Relaxed surfaces of BiAs (R3)

Miller indices refer to the conventional cell with roughly a = 10.8 Å, c = 62.1 Å. A slab's termination, or an adsorbate's site, needn't be the most stable one. Unless it was free, the lattice is the bulk crystal's, which may come from another functional.

A (0001) slab (35 As and 35 Bi atoms), relaxed in RPBE with the first 42 atoms held:
70
Lattice="10.8205 0 0 -5.4102 9.3708 0 0 0 31.9175" pbc="T T F"
As 8.509 0.455 10.803
As 1.55 1.775 10.803
As 5.41 3.124 10.787
As -1.543 4.469 10.797
As 2.311 5.8 10.797
As 6.172 7.141 10.803
As -0.768 8.472 10.797
Bi 0 0 12.332
Bi 3.871 1.338 12.311
Bi 7.727 2.683 12.311
Bi 0.772 4.014 12.314
Bi 4.633 5.35 12.311
Bi -2.32 6.696 12.314
Bi 1.548 8.032 12.314
As 6.233 0.935 14.737
As 3.103 3.506 14.737
As 6.894 4.93 14.737
As 0 6.247 14.698
As -0.784 2.227 14.78
As 3.874 7.579 14.78
As -3.09 8.936 14.78
Bi -1.591 4.501 16.219
Bi 2.308 5.743 16.219
Bi -0.717 8.498 16.219
Bi 8.504 0.436 16.304
Bi 1.536 1.788 16.304
Bi 5.41 3.124 16.294
Bi 6.191 7.147 16.304
Bi 0 0 19.555
Bi 6.94 1.345 19.57
Bi 3.105 2.688 19.57
Bi -0.717 3.996 19.645
Bi 6.186 5.338 19.57
Bi 2.308 6.752 19.645
Bi -1.591 7.994 19.645
As 4.627 0.892 21.098
As 0.815 2.187 21.126
As 7.735 3.561 21.098
As 3.869 4.918 21.098
As -3.924 7.572 21.126
As 3.109 8.983 21.126
As 0 6.247 21.165
Bi 0 0 6.892
Bi 3.865 1.339 6.896
Bi 7.728 2.678 6.896
Bi 0.772 4.019 6.895
Bi 4.637 5.354 6.896
Bi -2.316 6.693 6.895
Bi 1.544 8.03 6.895
As 6.184 0.892 8.425
As -0.773 2.231 8.422
As 3.09 3.57 8.425
As 6.957 4.91 8.425
As 0 6.247 8.429
As 3.864 7.586 8.422
As -3.092 8.924 8.422
As 2.317 0.442 23.478
As 9.279 1.785 23.478
As 5.41 3.124 23.462
As 1.545 4.46 23.468
As -2.32 5.803 23.468
As 4.635 7.143 23.478
As 0.775 8.479 23.468
Bi 0 0 25.012
Bi 6.957 1.343 24.997
Bi 3.095 2.675 24.997
Bi -0.771 4.026 25.002
Bi 6.179 5.353 24.997
Bi 2.309 6.69 25.002
Bi -1.538 8.026 25.002

A (0001) slab with O added as an adsorbate (35 As, 35 Bi and 1 O atoms), relaxed in RPBE with the first 56 atoms held:
71
Lattice="10.8205 0 0 -5.4102 9.3708 0 0 0 31.9175" pbc="T T F"
Bi 0 0 5.655
Bi 6.957 1.343 5.671
Bi 3.095 2.675 5.671
Bi -0.771 4.026 5.666
Bi 6.179 5.353 5.671
Bi 2.309 6.69 5.666
Bi -1.538 8.026 5.666
As 2.317 0.442 7.19
As 9.279 1.785 7.19
As 5.41 3.124 7.206
As 1.545 4.46 7.199
As -2.32 5.803 7.199
As 4.635 7.143 7.19
As 0.775 8.479 7.199
As 0.815 2.187 9.542
As 0 6.247 9.503
As -3.924 7.572 9.542
As 3.109 8.983 9.542
As 4.627 0.892 9.569
As 7.735 3.561 9.569
As 3.869 4.918 9.569
Bi -0.717 3.996 11.023
Bi 2.308 6.752 11.023
Bi -1.591 7.994 11.023
Bi 0 0 11.113
Bi 6.94 1.345 11.097
Bi 3.105 2.688 11.097
Bi 6.186 5.338 11.097
Bi 8.504 0.436 14.364
Bi 1.536 1.788 14.364
Bi 5.41 3.124 14.374
Bi -1.591 4.501 14.449
Bi 2.308 5.743 14.449
Bi 6.191 7.147 14.364
Bi -0.717 8.498 14.449
As 6.233 0.935 15.93
As -0.784 2.227 15.887
As 3.103 3.506 15.93
As 6.894 4.93 15.93
As 3.874 7.579 15.887
As -3.09 8.936 15.887
As 0 6.247 15.97
Bi 0 0 18.335
Bi 3.871 1.338 18.356
Bi 7.727 2.683 18.356
Bi 0.772 4.014 18.353
Bi 4.633 5.35 18.356
Bi -2.32 6.696 18.353
Bi 1.548 8.032 18.353
As 8.509 0.455 19.865
As 1.55 1.775 19.865
As 5.41 3.124 19.881
As -1.543 4.469 19.871
As 2.311 5.8 19.871
As 6.172 7.141 19.865
As -0.768 8.472 19.871
As 3.165 3.595 24.91
As 6.083 0.736 24.982
As -0.811 2.162 24.961
As 3.815 7.591 25.123
As 6.957 4.885 25.175
As -0.097 6.13 25.162
As -3.126 8.805 25.633
Bi 7.665 2.487 26.49
Bi 0.861 3.853 26.486
Bi 3.912 1.505 26.604
Bi 4.576 5.327 26.612
Bi 1.467 7.962 26.627
Bi 10.603 0.085 26.716
Bi -2.095 5.885 27.103
O -2.749 7.934 27.208

A (0001) slab with O added as an adsorbate (35 As, 35 Bi and 1 O atoms), relaxed in RPBE with the first 56 atoms held:
71
Lattice="10.8205 0 0 -5.4102 9.3708 0 0 0 31.9175" pbc="T T F"
Bi 0 0 5.642
Bi 3.865 1.339 5.646
Bi 7.728 2.678 5.646
Bi 0.772 4.019 5.645
Bi 4.637 5.354 5.646
Bi -2.316 6.693 5.645
Bi 1.544 8.03 5.645
As 6.184 0.892 7.175
As -0.773 2.231 7.172
As 3.09 3.57 7.175
As 6.957 4.91 7.175
As 0 6.247 7.179
As 3.864 7.586 7.172
As -3.092 8.924 7.172
As 5.41 3.124 9.537
As -1.543 4.469 9.547
As 2.311 5.8 9.547
As -0.768 8.472 9.547
As 8.509 0.455 9.553
As 1.55 1.775 9.553
As 6.172 7.141 9.553
Bi 0 0 11.082
Bi 3.871 1.338 11.061
Bi 7.727 2.683 11.061
Bi 0.772 4.014 11.064
Bi 4.633 5.35 11.061
Bi -2.32 6.696 11.064
Bi 1.548 8.032 11.064
As 0 6.247 13.448
As 6.233 0.935 13.487
As -0.784 2.227 13.53
As 3.103 3.506 13.487
As 6.894 4.93 13.487
As 3.874 7.579 13.53
As -3.09 8.936 13.53
Bi 5.41 3.124 15.044
Bi -1.591 4.501 14.969
Bi 2.308 5.743 14.969
Bi -0.717 8.498 14.969
Bi 8.504 0.436 15.054
Bi 1.536 1.788 15.054
Bi 6.191 7.147 15.054
Bi 0 0 18.305
Bi 6.94 1.345 18.32
Bi 3.105 2.688 18.32
Bi 6.186 5.338 18.32
Bi -0.717 3.996 18.395
Bi 2.308 6.752 18.395
Bi -1.591 7.994 18.395
As 4.627 0.892 19.848
As 7.735 3.561 19.848
As 3.869 4.918 19.848
As 0.815 2.187 19.876
As 0 6.247 19.915
As -3.924 7.572 19.876
As 3.109 8.983 19.876
As 5.263 3.042 25.074
As -2.33 5.78 25.096
As 0.868 8.456 25.147
As 1.496 4.476 25.265
As 4.702 7.146 25.341
As 2.249 0.402 25.356
As 9.311 1.71 25.777
Bi 6.207 5.169 26.64
Bi -1.438 7.95 26.654
Bi 6.708 1.352 26.763
Bi 3.06 2.694 26.78
Bi -0.824 4.213 26.836
Bi 2.327 6.69 26.79
Bi -4.912 8.752 27.289
O 9.88 0.98 27.369

A (0001) slab with O added as an adsorbate (35 As, 35 Bi and 1 O atoms), relaxed in RPBE with the first 56 atoms held:
71
Lattice="10.8205 0 0 -5.4102 9.3708 0 0 0 31.9175" pbc="T T F"
Bi 0 0 5.655
Bi 6.957 1.343 5.671
Bi 3.095 2.675 5.671
Bi -0.771 4.026 5.666
Bi 6.179 5.353 5.671
Bi 2.309 6.69 5.666
Bi -1.538 8.026 5.666
As 2.317 0.442 7.19
As 9.279 1.785 7.19
As 5.41 3.124 7.206
As 1.545 4.46 7.199
As -2.32 5.803 7.199
As 4.635 7.143 7.19
As 0.775 8.479 7.199
As 0.815 2.187 9.542
As 0 6.247 9.503
As -3.924 7.572 9.542
As 3.109 8.983 9.542
As 4.627 0.892 9.569
As 7.735 3.561 9.569
As 3.869 4.918 9.569
Bi -0.717 3.996 11.023
Bi 2.308 6.752 11.023
Bi -1.591 7.994 11.023
Bi 0 0 11.113
Bi 6.94 1.345 11.097
Bi 3.105 2.688 11.097
Bi 6.186 5.338 11.097
Bi 8.504 0.436 14.364
Bi 1.536 1.788 14.364
Bi 5.41 3.124 14.374
Bi -1.591 4.501 14.449
Bi 2.308 5.743 14.449
Bi 6.191 7.147 14.364
Bi -0.717 8.498 14.449
As 6.233 0.935 15.93
As -0.784 2.227 15.887
As 3.103 3.506 15.93
As 6.894 4.93 15.93
As 3.874 7.579 15.887
As -3.09 8.936 15.887
As 0 6.247 15.97
Bi 0 0 18.335
Bi 3.871 1.338 18.356
Bi 7.727 2.683 18.356
Bi 0.772 4.014 18.353
Bi 4.633 5.35 18.356
Bi -2.32 6.696 18.353
Bi 1.548 8.032 18.353
As 8.509 0.455 19.865
As 1.55 1.775 19.865
As 5.41 3.124 19.881
As -1.543 4.469 19.871
As 2.311 5.8 19.871
As 6.172 7.141 19.865
As -0.768 8.472 19.871
As -0.146 6.75 21.914
As 5.984 1.317 22.201
As 6.855 5.238 22.19
As 3.832 7.986 22.182
As -0.883 2.533 22.284
As 2.999 3.891 22.286
As -3.236 9.31 22.301
Bi 1.426 8.35 23.535
Bi -2.316 6.993 23.617
Bi 7.588 2.977 23.726
Bi 4.55 5.728 23.705
Bi -0.021 0.429 23.946
Bi 3.603 1.689 23.943
Bi 0.764 4.042 24.005
O 1.409 2.205 24.897

A (0001) slab with O added as an adsorbate (35 As, 35 Bi and 1 O atoms), relaxed in RPBE with the first 56 atoms held:
71
Lattice="10.8205 0 0 -5.4102 9.3708 0 0 0 31.9175" pbc="T T F"
Bi 0 0 5.642
Bi 3.865 1.339 5.646
Bi 7.728 2.678 5.646
Bi 0.772 4.019 5.645
Bi 4.637 5.354 5.646
Bi -2.316 6.693 5.645
Bi 1.544 8.03 5.645
As 6.184 0.892 7.175
As -0.773 2.231 7.172
As 3.09 3.57 7.175
As 6.957 4.91 7.175
As 0 6.247 7.179
As 3.864 7.586 7.172
As -3.092 8.924 7.172
As 5.41 3.124 9.537
As -1.543 4.469 9.547
As 2.311 5.8 9.547
As -0.768 8.472 9.547
As 8.509 0.455 9.553
As 1.55 1.775 9.553
As 6.172 7.141 9.553
Bi 0 0 11.082
Bi 3.871 1.338 11.061
Bi 7.727 2.683 11.061
Bi 0.772 4.014 11.064
Bi 4.633 5.35 11.061
Bi -2.32 6.696 11.064
Bi 1.548 8.032 11.064
As 0 6.247 13.448
As 6.233 0.935 13.487
As -0.784 2.227 13.53
As 3.103 3.506 13.487
As 6.894 4.93 13.487
As 3.874 7.579 13.53
As -3.09 8.936 13.53
Bi 5.41 3.124 15.044
Bi -1.591 4.501 14.969
Bi 2.308 5.743 14.969
Bi -0.717 8.498 14.969
Bi 8.504 0.436 15.054
Bi 1.536 1.788 15.054
Bi 6.191 7.147 15.054
Bi 0 0 18.305
Bi 6.94 1.345 18.32
Bi 3.105 2.688 18.32
Bi 6.186 5.338 18.32
Bi -0.717 3.996 18.395
Bi 2.308 6.752 18.395
Bi -1.591 7.994 18.395
As 4.627 0.892 19.848
As 7.735 3.561 19.848
As 3.869 4.918 19.848
As 0.815 2.187 19.876
As 0 6.247 19.915
As -3.924 7.572 19.876
As 3.109 8.983 19.876
As 2.331 0.421 22.008
As 9.274 1.832 22.015
As 4.579 7.134 22.018
As 5.397 3.129 22.062
As 1.529 4.471 22.144
As -2.33 5.806 22.144
As 0.755 8.477 22.141
Bi 10.808 0.006 23.458
Bi 7.011 1.376 23.549
Bi 3.073 2.603 23.548
Bi 6.106 5.401 23.554
Bi -0.72 4.217 23.807
Bi 2.103 6.659 23.804
Bi -1.423 7.879 23.807
O -0.017 6.253 24.677

A (0001) slab with O added as an adsorbate (35 As, 35 Bi and 1 O atoms), relaxed in RPBE with the first 56 atoms held:
71
Lattice="10.8205 0 0 -5.4102 9.3708 0 0 0 31.9175" pbc="T T F"
Bi 0 0 5.642
Bi 3.865 1.339 5.646
Bi 7.728 2.678 5.646
Bi 0.772 4.019 5.645
Bi 4.637 5.354 5.646
Bi -2.316 6.693 5.645
Bi 1.544 8.03 5.645
As 6.184 0.892 7.175
As -0.773 2.231 7.172
As 3.09 3.57 7.175
As 6.957 4.91 7.175
As 0 6.247 7.179
As 3.864 7.586 7.172
As -3.092 8.924 7.172
As 5.41 3.124 9.537
As -1.543 4.469 9.547
As 2.311 5.8 9.547
As -0.768 8.472 9.547
As 8.509 0.455 9.553
As 1.55 1.775 9.553
As 6.172 7.141 9.553
Bi 0 0 11.082
Bi 3.871 1.338 11.061
Bi 7.727 2.683 11.061
Bi 0.772 4.014 11.064
Bi 4.633 5.35 11.061
Bi -2.32 6.696 11.064
Bi 1.548 8.032 11.064
As 0 6.247 13.448
As 6.233 0.935 13.487
As -0.784 2.227 13.53
As 3.103 3.506 13.487
As 6.894 4.93 13.487
As 3.874 7.579 13.53
As -3.09 8.936 13.53
Bi 5.41 3.124 15.044
Bi -1.591 4.501 14.969
Bi 2.308 5.743 14.969
Bi -0.717 8.498 14.969
Bi 8.504 0.436 15.054
Bi 1.536 1.788 15.054
Bi 6.191 7.147 15.054
Bi 0 0 18.305
Bi 6.94 1.345 18.32
Bi 3.105 2.688 18.32
Bi 6.186 5.338 18.32
Bi -0.717 3.996 18.395
Bi 2.308 6.752 18.395
Bi -1.591 7.994 18.395
As 4.627 0.892 19.848
As 7.735 3.561 19.848
As 3.869 4.918 19.848
As 0.815 2.187 19.876
As 0 6.247 19.915
As -3.924 7.572 19.876
As 3.109 8.983 19.876
As 2.392 0.496 22.264
As 9.194 1.824 22.264
As 1.54 4.388 22.283
As -2.38 5.844 22.283
As 4.644 7.051 22.264
As 0.841 8.51 22.283
Bi 0 0 23.698
Bi -0.803 4.038 23.783
Bi 2.314 6.656 23.783
Bi -1.511 8.047 23.783
Bi 7.301 0.96 24.132
Bi 2.591 2.568 24.132
Bi 6.338 5.843 24.132
As 5.41 3.124 24.476
O 5.41 3.124 26.164

A (0001) slab with H2O added as an adsorbate (35 As, 35 Bi, 2 H and 1 O atoms), relaxed in RPBE with the first 56 atoms held:
73
Lattice="10.8205 0 0 -5.4102 9.3708 0 0 0 31.9175" pbc="T T F"
Bi 0 0 5.655
Bi 6.957 1.343 5.671
Bi 3.095 2.675 5.671
Bi -0.771 4.026 5.666
Bi 6.179 5.353 5.671
Bi 2.309 6.69 5.666
Bi -1.538 8.026 5.666
As 2.317 0.442 7.19
As 9.279 1.785 7.19
As 5.41 3.124 7.206
As 1.545 4.46 7.199
As -2.32 5.803 7.199
As 4.635 7.143 7.19
As 0.775 8.479 7.199
As 0.815 2.187 9.542
As 0 6.247 9.503
As -3.924 7.572 9.542
As 3.109 8.983 9.542
As 4.627 0.892 9.569
As 7.735 3.561 9.569
As 3.869 4.918 9.569
Bi -0.717 3.996 11.023
Bi 2.308 6.752 11.023
Bi -1.591 7.994 11.023
Bi 0 0 11.113
Bi 6.94 1.345 11.097
Bi 3.105 2.688 11.097
Bi 6.186 5.338 11.097
Bi 8.504 0.436 14.364
Bi 1.536 1.788 14.364
Bi 5.41 3.124 14.374
Bi -1.591 4.501 14.449
Bi 2.308 5.743 14.449
Bi 6.191 7.147 14.364
Bi -0.717 8.498 14.449
As 6.233 0.935 15.93
As -0.784 2.227 15.887
As 3.103 3.506 15.93
As 6.894 4.93 15.93
As 3.874 7.579 15.887
As -3.09 8.936 15.887
As 0 6.247 15.97
Bi 0 0 18.335
Bi 3.871 1.338 18.356
Bi 7.727 2.683 18.356
Bi 0.772 4.014 18.353
Bi 4.633 5.35 18.356
Bi -2.32 6.696 18.353
Bi 1.548 8.032 18.353
As 8.509 0.455 19.865
As 1.55 1.775 19.865
As 5.41 3.124 19.881
As -1.543 4.469 19.871
As 2.311 5.8 19.871
As 6.172 7.141 19.865
As -0.768 8.472 19.871
As 6.189 0.897 22.271
As -0.78 2.231 22.284
As 3.095 3.572 22.268
As 6.96 4.903 22.29
As 0 6.248 22.267
As 3.869 7.584 22.277
As -3.091 8.926 22.269
Bi 3.867 1.34 23.793
Bi 7.726 2.671 23.82
Bi 0.778 4.019 23.796
Bi 4.635 5.353 23.805
Bi -2.314 6.701 23.8
Bi 1.545 8.032 23.795
Bi -5.406 9.369 23.802
H -1.365 5.236 27.519
O -1.689 4.327 27.628
H -0.886 3.819 27.829
